Relaxed structures: P42/ncm AuI(001) on Pm-3m BaSnO3(100)

1 cell of AuI(001) on 1 of BaSnO3(100), with [010] along [010]; the film is strained by −3.6% and −3.6% in the plane and +3.5% along its normal. The learned potential PET-MAD placed the film on the substrate, for up to three pairs of terminations. DFT then relaxed up to 6 Å on each side of the interface, with the rest of the substrate held and the rest of the film rigid, and the same atoms of each slab alone.

The interface (6 Au, 5 Ba, 6 I, 15 O and 5 Sn atoms), relaxed in r2SCAN+rVV10:
37
Lattice="4.1233 0 0 0 4.1233 0 0 0 53.76" pbc="T T F"
Sn 2.06 2.06 6.771
O 4.122 2.059 6.752
O 2.064 4.122 6.752
Ba 4.122 4.12 8.743
O 2.062 2.061 8.797
O 0.001 2.061 10.853
Sn 2.062 2.06 10.858
O 2.064 4.122 10.853
Ba 0 0 12.913
O 2.062 2.062 12.913
O 2.062 0 14.975
O 0 2.062 14.975
Sn 2.062 2.062 14.975
Ba 0 0 17.036
O 2.062 2.062 17.036
O 2.062 0 19.098
O 0 2.062 19.098
Sn 2.062 2.062 19.098
Ba 0 0.001 21.146
O 2.062 2.062 21.154
O 2.062 0.001 23.212
O 0 2.062 23.212
Sn 2.062 2.062 23.224
Ba 4.121 0.002 25.198
O 2.062 2.062 25.253
I 2.067 2.08 28.058
Au 1.06 1.078 30.335
Au 3.069 3.087 30.335
I 0 0.024 32.529
I 2.062 2.086 35.344
Au 3.096 1.065 37.557
Au 1.037 3.126 37.551
I 0 0.028 39.761
I 2.062 2.101 42.593
Au 1.032 1.059 44.813
Au 3.098 3.125 44.816
I 0.006 0.032 47.038

The strained slab of P42/ncm AuI(001) alone (6 Au and 6 I atoms), relaxed in r2SCAN+rVV10:
12
Lattice="4.1233 0 0 0 4.1233 0 0 0 32" pbc="T T F"
I 2.062 2.086 6.536
Au 1.031 1.054 8.748
Au 3.091 3.115 8.75
I 4.122 0.025 10.959
I 2.063 2.086 13.771
Au 3.097 1.065 15.984
Au 1.038 3.126 15.979
I 0.001 0.028 18.188
I 2.063 2.101 21.02
Au 1.032 1.059 23.24
Au 3.098 3.125 23.243
I 0.007 0.032 25.465

The interface (6 Au, 5 Ba, 6 I, 15 O and 5 Sn atoms), relaxed in r2SCAN+rVV10:
37
Lattice="4.1233 0 0 0 4.1233 0 0 0 53.76" pbc="T T F"
O 2.059 2.06 6.701
Ba 0.001 4.122 6.825
Sn 2.061 2.059 8.74
O 0 2.06 8.761
O 2.062 4.122 8.762
O 2.061 2.062 10.811
Ba 4.121 4.12 10.84
O 2.062 0 12.874
O 0 2.062 12.874
Sn 2.062 2.062 12.874
Ba 0 0 14.936
O 2.062 2.062 14.936
O 2.062 0 16.997
O 0 2.062 16.997
Sn 2.062 2.062 16.997
Ba 0 0 19.059
O 2.062 2.062 19.059
O 2.062 0 21.122
O 0.001 2.062 21.122
Sn 2.062 2.062 21.113
Ba 0 0.001 23.212
O 2.065 2.059 23.177
O 0.002 2.061 25.205
Sn 2.057 2.067 25.198
O 2.064 4.122 25.206
I 3.317 0.811 28.099
Au 0.128 1.929 30.315
Au 2.198 3.999 30.315
I 1.149 2.979 32.527
I 3.21 0.919 35.355
Au 2.185 1.96 37.562
Au 0.121 4.022 37.568
I 1.149 2.985 39.772
I 3.21 0.935 42.604
Au 0.123 1.959 44.827
Au 2.18 4.016 44.824
I 1.155 2.989 47.049
